Relaxed point defects in ZnAl6Se4As4 (F-43m)

Each is one defect in a periodic cell, named by the atoms that it adds and removes. Nearby atoms may have rearranged, and its site needn't be the most stable one. Unless it was free, the lattice is the bulk crystal's, which may come from another functional.

Be in place of one Al atom (Al23As16BeSe16Zn4, charge -1), relaxed in r2SCAN+rVV10:
60
Lattice="0 11.1957 0 -11.1957 0 0 0 0 11.1957" pbc="T T T"
Al -8.435 2.775 0.026
Al -8.402 8.39 0.028
Zn -5.603 11.194 0.003
Al -2.754 2.815 0.059
Zn -0.056 5.548 0.052
Se -9.882 1.437 1.439
As -4.216 1.382 1.382
Se -6.965 4.234 1.36
As -9.82 6.961 1.385
Se -4.21 6.96 1.376
As -6.991 9.821 1.394
Se -1.357 9.831 1.361
As -1.302 4.111 1.49
Al -8.434 0.03 2.782
Al -2.746 0.07 2.812
Be -11.156 2.806 2.791
Al -5.587 2.8 2.799
Al -2.756 5.537 2.787
Al -8.432 5.566 2.824
Al -11.169 8.4 2.799
Al -5.607 8.398 2.802
As -1.288 1.493 4.109
Se -6.962 1.362 4.237
Se -9.888 4.162 4.163
As -4.217 4.215 4.22
As -6.991 6.972 4.21
Se -1.36 6.967 4.229
As -9.817 9.825 4.223
Se -4.208 9.844 4.217
Al -2.748 2.787 5.533
Zn -0.051 0.048 5.552
Al -8.435 2.82 5.565
Zn -5.603 5.595 5.601
Al -8.397 8.402 5.577
Al -2.793 8.402 5.602
As -9.818 1.38 6.967
Se -4.212 1.38 6.95
As -6.991 4.204 6.972
Se -1.352 4.239 6.962
Se -9.823 6.963 6.966
As -4.212 6.982 6.979
Se -6.957 9.835 6.963
As -1.376 9.824 6.972
Al -8.399 0.026 8.393
Al -11.17 2.8 8.397
Al -5.605 2.799 8.397
Al -8.4 5.571 8.404
Al -2.794 5.605 8.396
Al -5.58 8.397 8.397
Al -0.013 8.397 8.398
Al -2.795 11.193 8.393
As -6.988 1.39 9.82
Se -1.359 1.366 9.828
As -9.822 4.219 9.831
Se -4.213 4.226 9.84
Se -6.964 6.966 9.83
As -1.378 6.97 9.821
Se -9.824 9.83 9.83
As -4.212 9.816 9.812
Al -2.793 8.398 11.184
